Relaxed structures from a DFT study of an ordered monolayer of the thiol C10H5F17S (R-SH → RS* + ½ H2, R = 1H,1H,2H,2H-perfluorodecyl) on bare Au(111)

They can include metastable forms, forms that only their symmetry keeps from distorting, and reference structures, such as a clean host or a free molecule. Many lattices were held, and may come from another functional. Learned potentials proposed many of the starting structures, and made any amorphous part.

A slab (16 Au, 10 C, 17 F, 4 H and 1 S atoms), relaxed in rev-vdW-DF2 with the first 8 atoms held:
48
Lattice="-2.8994 5.0219 0 -4.3491 -2.5109 0 0 0 42" pbc="T T F"
Au -4.349 -0.837 1
Au -1.45 -0.837 1
Au -5.799 1.674 1
Au -2.899 1.674 1
Au -2.899 -1.674 3.367
Au -4.349 0.837 3.367
Au -1.45 0.837 3.367
Au -2.899 3.348 3.367
Au -0.031 0.041 5.702
Au -4.311 2.515 5.749
Au -2.955 0.017 5.815
Au -1.465 2.512 5.771
Au -5.825 1.807 8.026
Au -1.443 -0.754 8.089
Au -4.292 -0.718 8.26
Au -2.97 1.837 8.297
S -1.446 1.54 10.222
H -5.297 1.406 10.496
C -5.519 0.575 11.184
H -3.225 3.764 11.495
H -4.614 0.367 11.779
C -2.359 3.418 12.086
F -5.962 3.16 12.381
H -2.668 2.537 12.671
C -6.309 2.002 13.063
F -1.194 0.467 13.393
F -5.189 1.607 13.769
C -3.079 4.879 14.092
F -3.558 3.712 14.618
F -3.61 -0.562 14.748
C -4.102 -1.722 15.28
F -1.89 1.804 15.605
F -6.015 2.674 15.984
C -0.909 1.145 16.287
F -1.416 -0.02 16.785
F -4.316 0.703 17.008
C -4.809 -0.47 17.501
F -2.602 3.041 17.863
F -3.823 -1.122 18.182
C -1.609 2.378 18.522
F -2.107 1.209 19.024
F -5.021 1.936 19.273
C -5.507 0.748 19.737
F -3.315 4.246 20.181
F -4.524 0.1 20.427
C -2.287 3.599 20.769
F -2.752 2.48 21.365
F -6.106 1.894 21.717

A slab (16 Au, 10 C, 17 F, 4 H and 1 S atoms), relaxed in rev-vdW-DF2 with the first 8 atoms held:
48
Lattice="5.7987 0 0 2.8994 5.0219 0 0 0 42" pbc="T T F"
Au 2.899 1.674 1
Au 5.799 1.674 1
Au 4.349 4.185 1
Au 7.248 4.185 1
Au 1.45 0.837 3.367
Au 4.349 0.837 3.367
Au 2.899 3.348 3.367
Au 5.799 3.348 3.367
Au 1.489 2.467 5.694
Au 2.956 5.007 5.694
Au 5.832 4.996 5.755
Au 4.357 2.512 5.866
Au 7.458 4.069 8
Au 5.96 1.547 8.093
Au 3.075 1.593 8.263
Au 4.555 3.996 8.36
S 2.183 0.451 10.278
H 7.309 4.472 10.387
C 6.668 5.02 11.1
H 4.26 0.956 11.328
H 6.021 3.213 12.148
F 2.83 3.205 12.244
C 6.459 4.2 12.372
C 7.808 3.985 13.045
H 5.792 4.724 13.076
F 5.556 0.172 13.208
F 1.354 2.062 14.252
C 1.911 3.299 14.443
F 4.07 2.308 14.473
C 3.258 3.116 15.225
F 6.856 4.051 15.208
F 3.854 4.335 15.358
F 2.549 1.247 16.525
F 5.31 1.546 16.697
C 3.113 2.481 16.658
C 4.47 2.328 17.44
F 2.285 3.276 17.397
F 5.024 3.564 17.587
F 3.823 0.424 18.73
F 0.769 0.828 18.945
C 4.331 1.681 18.868
F 3.466 2.433 19.611
C 5.678 1.577 19.663
F 6.189 2.828 19.844
F 8.011 4.678 21.005
C 5.567 0.924 21.081
F 1.006 0.907 21.63
F 4.748 1.64 21.882

A slab (16 Au, 10 C, 17 F, 4 H and 1 S atoms), relaxed in rev-vdW-DF2 with the first 8 atoms held:
48
Lattice="-2.8994 5.0219 0 -4.3491 -2.5109 0 0 0 42" pbc="T T F"
Au -4.349 -0.837 1
Au -1.45 -0.837 1
Au -5.799 1.674 1
Au -2.899 1.674 1
Au -2.899 -1.674 3.367
Au -4.349 0.837 3.367
Au -1.45 0.837 3.367
Au -2.899 3.348 3.367
Au -2.885 0.037 5.737
Au -7.227 2.477 5.71
Au -4.368 2.46 5.81
Au -1.459 2.505 5.772
Au -4.258 -0.892 8.045
Au -4.295 4.186 8.061
Au -2.842 1.588 8.267
Au -5.718 1.704 8.29
S -1.894 2.777 10.24
H -4.161 3.668 10.463
C -3.385 3.324 11.168
H -4.173 -2.189 11.654
H -3.754 2.418 11.676
C -3.027 4.417 12.171
F -2.344 0.281 12.309
H -6.543 1.585 12.817
C -1.324 -0.285 13.055
F -4.74 3.58 13.605
F -4.876 -0.651 13.655
C -0.962 0.686 14.223
F -3.096 1.668 14.555
F -4.274 -2.392 14.911
C -2.104 1.025 15.24
F -2.595 -0.14 15.75
F -5.522 0.595 15.944
C -1.66 1.933 16.447
F -3.802 2.927 16.802
F -5.016 -1.219 17.129
C -2.811 2.269 17.468
F -3.305 1.096 17.963
F -6.221 1.826 18.208
C -2.361 3.156 18.686
F -1.61 -0.879 19.073
F -5.722 -0.007 19.367
C -3.502 3.482 19.71
F -3.986 2.314 20.228
F -4.027 -1.976 20.524
C -3.07 4.367 20.928
F -1.266 -0.43 21.691
F -6.491 1.228 21.682

A slab (20 Au, 10 C, 17 F, 4 H and 1 S atoms), relaxed in rev-vdW-DF2 with the first 10 atoms held:
52
Lattice="-1.4497 7.5328 0 -4.3491 -2.5109 0 0 0 42" pbc="T T F"
Au -4.349 -0.837 1
Au -1.45 -0.837 1
Au -2.899 1.674 1
Au -4.349 4.185 1
Au -1.45 4.185 1
Au -2.899 -1.674 3.367
Au -4.349 0.837 3.367
Au -1.45 0.837 3.367
Au -2.899 3.348 3.367
Au -1.45 5.859 3.367
Au -2.881 -0.005 5.689
Au -1.429 2.517 5.733
Au -4.352 2.51 5.823
Au -5.724 5.009 5.763
Au -2.863 4.991 5.77
Au -1.429 -0.761 8.051
Au -2.845 1.64 8.095
Au -4.332 -0.775 8.155
Au -1.343 4.239 8.256
Au -4.391 4.309 8.292
S -2.87 3.973 10.195
H -2.265 6.308 10.543
H -3.348 -1.436 10.986
C -2.702 5.521 11.178
F -2.209 0.778 11.507
C -4.035 5.974 11.775
H -1.977 5.272 11.969
C -2.402 -0.21 12.453
H -4.41 5.242 12.508
F -4.733 0.213 12.58
F -3.533 2.561 13.099
F -1.267 -0.228 13.249
C -3.604 0.203 13.359
C -3.5 1.597 14.071
F -3.735 -0.769 14.314
F -1.482 4.474 14.433
F -2.311 1.669 14.735
F -4.216 4.259 14.991
C -4.642 1.908 15.109
C -4.451 3.259 15.89
F -2.343 6.571 15.938
F -4.693 0.905 16.03
F -3.367 3.127 16.706
C -1.33 6.198 16.771
F -3.342 -1.643 17.066
F -1.735 5.133 17.523
F -1.692 1.007 17.585
C -5.383 4.87 17.754
C -0.841 0.448 18.47
F -4.536 4.436 18.73
F -1.494 -0.504 19.172
F -0.42 1.407 19.325

A slab (20 Au, 10 C, 17 F, 4 H and 1 S atoms), relaxed in rev-vdW-DF2 with the first 10 atoms held:
52
Lattice="-1.4497 7.5328 0 -4.3491 -2.5109 0 0 0 42" pbc="T T F"
Au -4.349 -0.837 1
Au -1.45 -0.837 1
Au -2.899 1.674 1
Au -4.349 4.185 1
Au -1.45 4.185 1
Au -2.899 -1.674 3.367
Au -4.349 0.837 3.367
Au -1.45 0.837 3.367
Au -2.899 3.348 3.367
Au -1.45 5.859 3.367
Au -4.336 2.464 5.73
Au -5.782 5.023 5.708
Au -2.845 5.016 5.745
Au -2.849 -0.029 5.768
Au -1.444 2.534 5.811
Au -4.336 4.139 7.988
Au -4.36 -0.897 8.149
Au -1.473 -0.818 8.169
Au -2.989 1.598 8.182
Au -1.504 3.978 8.385
S -1.97 5.636 10.179
H -4.355 5.211 10.609
H -2.302 0.162 10.919
C -3.502 5.555 11.212
C -2.25 -0.561 11.752
F -4.644 -0.491 11.776
H -3.313 4.83 12.016
F -3.537 1.953 12.277
H -1.393 -0.28 12.382
C -3.512 -0.391 12.571
C -3.544 1.006 13.271
F -3.613 -1.377 13.53
F -1.523 3.94 13.476
F -2.387 1.125 13.997
C -4.739 1.308 14.236
F -4.15 3.625 14.272
F -2.388 6.049 14.911
C -4.555 2.612 15.095
F -0.54 2.78 15.104
C -1.499 5.602 15.847
F -3.584 2.367 16.018
F -4.984 5.274 16.251
F -2.039 4.537 16.508
F -1.974 0.194 16.636
C -5.599 4.238 16.894
C -1.095 -0.235 17.584
F -4.725 -0.47 17.923
F -4.779 3.767 17.878
F -3.116 6.287 18.304
C -0.875 0.964 18.568
F -2.077 1.296 19.093
F -4.39 -1.885 19.574

A slab (20 Au, 10 C, 17 F, 4 H and 1 S atoms), relaxed in rev-vdW-DF2 with the first 10 atoms held:
52
Lattice="-1.4497 7.5328 0 -4.3491 -2.5109 0 0 0 42" pbc="T T F"
Au -4.349 -0.837 1
Au -1.45 -0.837 1
Au -2.899 1.674 1
Au -4.349 4.185 1
Au -1.45 4.185 1
Au -2.899 -1.674 3.367
Au -4.349 0.837 3.367
Au -1.45 0.837 3.367
Au -2.899 3.348 3.367
Au -1.45 5.859 3.367
Au -2.866 0.003 5.728
Au -5.769 5.005 5.692
Au -4.316 2.473 5.779
Au -1.459 2.501 5.815
Au -2.83 4.996 5.76
Au -4.293 -0.88 8.072
Au -4.31 4.249 8.08
Au -2.85 6.715 8.146
Au -2.805 1.64 8.285
Au -1.467 4.229 8.268
S -4.302 1.904 10.24
H -0.902 2.2 10.59
H -2.71 -0.645 10.763
C -4.608 0.355 11.186
F -5.721 4.994 11.478
C -3.333 -0.361 11.63
H -0.835 3.208 12.061
F -3.102 4.745 12.154
H -2.727 0.274 12.291
C -3.715 -1.634 12.365
C -3.978 5.205 13.106
F -0.337 1.144 13.318
F -5.19 3.198 13.324
F -3.087 2.015 13.794
F -3.365 6.154 13.877
C -4.376 4.019 14.04
F -2.018 3.811 14.502
C -3.187 3.125 14.589
F -5.063 4.533 15.102
F -2.881 0.325 15.914
F -1.156 1.719 15.974
C -3.361 2.653 16.078
F -4.64 2.226 16.272
C -2.401 1.475 16.474
F -3.113 3.719 16.894
F -2.051 7.094 17.714
C -2.27 1.263 18.021
F -2.639 -1.106 18.208
C -1.716 -0.145 18.424
F -1.422 2.204 18.52
F -3.491 1.411 18.612
F -1.406 -0.133 19.738

A slab (24 Au, 10 C, 17 F, 4 H and 1 S atoms), relaxed in rev-vdW-DF2 with the first 12 atoms held:
56
Lattice="-4.3491 7.5328 0 -4.3491 -2.5109 0 0 0 42" pbc="T T F"
Au -4.349 -0.837 1
Au -1.45 -0.837 1
Au -5.799 1.674 1
Au -2.899 1.674 1
Au -7.248 4.185 1
Au -4.349 4.185 1
Au -2.899 -1.674 3.367
Au -4.349 0.837 3.367
Au -1.45 0.837 3.367
Au -5.799 3.348 3.367
Au -2.899 3.348 3.367
Au -4.349 5.859 3.367
Au -2.91 -0.016 5.713
Au -0.018 0.007 5.71
Au -7.236 2.498 5.777
Au -4.368 2.509 5.831
Au -1.459 2.524 5.755
Au -5.74 5.008 5.776
Au -2.884 1.607 8.109
Au -7.283 4.291 8.052
Au -4.36 -0.823 8.177
Au -1.467 -0.775 8.183
Au -5.736 1.707 8.236
Au -4.432 4.303 8.281
S -2.904 3.98 10.187
H -6.508 3.756 10.548
H -4.713 6.322 10.712
C -7.075 3.03 11.15
F -3.227 -1.692 11.479
C -4.069 6.122 11.589
F -1.597 0.842 11.76
H -6.462 2.748 12.021
C -8.192 4.925 12.316
H -4.607 5.432 12.259
C -0.812 0.555 12.846
F -4.419 0.304 12.901
F -2.812 2.766 13.254
F -7.337 4.727 13.385
F -1.448 -0.383 13.614
C -4.992 -0.648 13.699
C -1.977 2.454 14.292
F -5.553 2.2 14.386
F -4.16 -0.92 14.745
F -3.929 4.7 14.745
F -2.564 1.502 15.071
C -6.128 1.236 15.17
C -3.104 4.343 15.775
F -6.619 4.068 15.983
F -5.292 0.937 16.202
F -5.051 6.609 16.307
F -3.716 3.382 16.525
C -7.243 3.086 16.695
C -4.206 6.22 17.285
F -6.462 2.735 17.757
F -8.21 4.794 18.015
F -4.837 5.34 18.091

A slab (24 Au, 10 C, 17 F, 4 H and 1 S atoms), relaxed in rev-vdW-DF2 with the first 12 atoms held:
56
Lattice="5.7987 5.0219 0 -2.8994 5.0219 0 0 0 42" pbc="T T F"
Au 0 1.674 1
Au -1.45 4.185 1
Au 1.45 4.185 1
Au 4.349 4.185 1
Au 0 6.696 1
Au 2.899 6.696 1
Au 0 3.348 3.367
Au 2.899 3.348 3.367
Au -1.45 5.859 3.367
Au 1.45 5.859 3.367
Au 4.349 5.859 3.367
Au 2.899 8.37 3.367
Au 1.362 2.482 5.748
Au 2.824 5.011 5.702
Au 1.397 7.516 5.701
Au -0.094 4.996 5.753
Au 5.733 5.009 5.771
Au 4.302 7.526 5.875
Au 1.297 4.138 8.133
Au 4.151 4.118 8.064
Au -0.098 6.671 8.089
Au 2.713 6.597 8.161
Au -0.17 1.636 8.288
Au -1.624 4.055 8.289
S -2.085 5.48 10.239
H 2.471 7.745 10.576
H 4.261 4.994 10.669
C 5.201 4.8 11.208
C 2.462 8.333 11.514
F 1.231 5.618 11.576
F 3 3.063 11.721
H 5.202 5.391 12.139
H 3.404 8.137 12.05
C 1.302 7.858 12.368
C 1.365 6.339 12.733
F -0.028 3.634 12.945
F 2.613 6.093 13.25
F -0.947 6.174 13.316
F 1.273 8.576 13.547
C 0.301 5.851 13.779
C 0.316 4.308 14.088
F -0.786 1.588 14.523
F 1.576 3.95 14.454
F -1.949 4.137 14.794
F 0.527 6.518 14.946
C -0.679 3.873 15.23
C -0.592 2.356 15.637
F 0.656 2.11 16.132
F 3.896 4.645 16.058
F 2.903 7.2 16.281
F -0.43 4.606 16.351
C 4.165 6.94 16.727
C 4.205 5.424 17.114
F 5.423 5.071 17.583
F -1.406 2.631 17.868
F 3.29 5.214 18.088

A slab (24 Au, 10 C, 17 F, 4 H and 1 S atoms), relaxed in rev-vdW-DF2 with the first 12 atoms held:
56
Lattice="5.7987 5.0219 0 -2.8994 5.0219 0 0 0 42" pbc="T T F"
Au 0 1.674 1
Au -1.45 4.185 1
Au 1.45 4.185 1
Au 4.349 4.185 1
Au 0 6.696 1
Au 2.899 6.696 1
Au 0 3.348 3.367
Au 2.899 3.348 3.367
Au -1.45 5.859 3.367
Au 1.45 5.859 3.367
Au 4.349 5.859 3.367
Au 2.899 8.37 3.367
Au -0.03 5.032 5.714
Au 2.857 5.036 5.741
Au 5.75 5.058 5.735
Au 1.376 2.511 5.79
Au 1.444 7.511 5.754
Au 4.302 7.536 5.799
Au 4.299 4.184 8.036
Au -1.483 4.326 8.062
Au 1.413 4.263 8.166
Au -0.036 6.752 8.157
Au 0.018 1.792 8.296
Au 2.821 6.725 8.304
S 4.313 6.966 10.277
H 4.849 4.591 10.384
H 2.363 4.877 11.06
C 4.495 5.339 11.115
F 0.602 7.586 11.228
C 3.201 4.872 11.779
H 5.292 5.484 11.857
C 3.377 3.449 12.286
F -0.93 5.733 12.444
F 1.025 3.19 12.521
H 2.93 5.525 12.625
F 1.643 8.363 13.022
C 2.203 2.956 13.186
C -0.658 6.456 13.573
F -1.567 3.721 14.036
F 0.6 6.142 14
F -0.041 1.2 14.171
F 2.217 3.72 14.322
C -1.686 6.02 14.684
C -1.539 4.521 15.141
F 2.988 6.815 15.319
F 4.819 4.307 15.677
F 1.367 1.775 15.791
F -0.326 4.387 15.754
C 3.164 9.051 16.16
C 3.228 7.513 16.466
F 4.474 7.199 16.928
F 0.931 7.27 17.143
F -2.458 4.706 17.333
C 2.198 7.002 17.528
F 2.341 5.661 17.639
F 2.42 7.564 18.734
